Relaxed structures from a DFT study of the gas-phase reaction HN(CH3)2 + cyclo[OSiH2OSiH2OSiH2OSiH2] → CH3N(CH3)SiH2OSiH2OSiH2OSiH2OH; second reactant: a molecular model of a siloxane ring of four Si, surface modeled: silica

They can include metastable forms and fragments. Learned potentials proposed many of the starting structures.

A free molecule (2 C, 15 H, 1 N, 4 O and 4 Si atoms, singlet), relaxed in ωB97X-D3(BJ):
26
pbc="F F F"
C 1.098 2.217 1.728
H 1.234 3.132 1.133
H 1.953 2.12 2.423
H 0.181 2.339 2.329
N 0.966 1.06 0.846
C 0.772 -0.192 1.577
H 1.605 -0.4 2.273
H -0.162 -0.155 2.163
H 0.694 -1.036 0.875
Si 1.914 0.985 -0.601
H 2.106 2.377 -1.062
H 3.223 0.311 -0.371
O 1.105 0.128 -1.728
Si 0.851 -1.357 -2.349
H 0.12 -1.195 -3.624
H 2.151 -2.041 -2.538
O -0.025 -2.264 -1.308
Si -1.59 -2.429 -0.853
H -2.27 -3.352 -1.788
H -1.584 -2.959 0.532
O -2.351 -0.993 -0.903
Si -2.736 0.284 0.061
H -2.778 -0.239 1.456
H -4.056 0.794 -0.364
O -1.679 1.51 -0.079
H -0.741 1.356 0.174

The reactants' complex (2 C, 15 H, 1 N, 4 O and 4 Si atoms, singlet), relaxed in ωB97X-D3(BJ):
26
pbc="F F F"
C -1.809 -1.926 1.044
H -2.44 -2.613 1.634
H -2.382 -1.025 0.789
H -1.516 -2.429 0.11
N -0.594 -1.537 1.766
H -0.85 -0.973 2.57
C 0.194 -2.693 2.198
H 0.567 -3.218 1.305
H -0.4 -3.403 2.8
H 1.058 -2.353 2.785
O 1.651 0.835 -0.366
Si 2.233 0.798 -1.876
H 3.441 1.655 -1.94
H 2.548 -0.588 -2.302
O 1.121 1.382 -2.936
Si -0.097 2.463 -2.868
H -0.911 2.32 -4.093
H 0.464 3.833 -2.747
O -1.069 2.177 -1.583
Si -0.988 2.278 0.049
H -2.329 2.673 0.539
H 0.03 3.286 0.427
O -0.662 0.826 0.72
Si 0.658 -0.172 0.571
H 0.563 -1.324 -0.368
H 1.52 -0.27 1.773
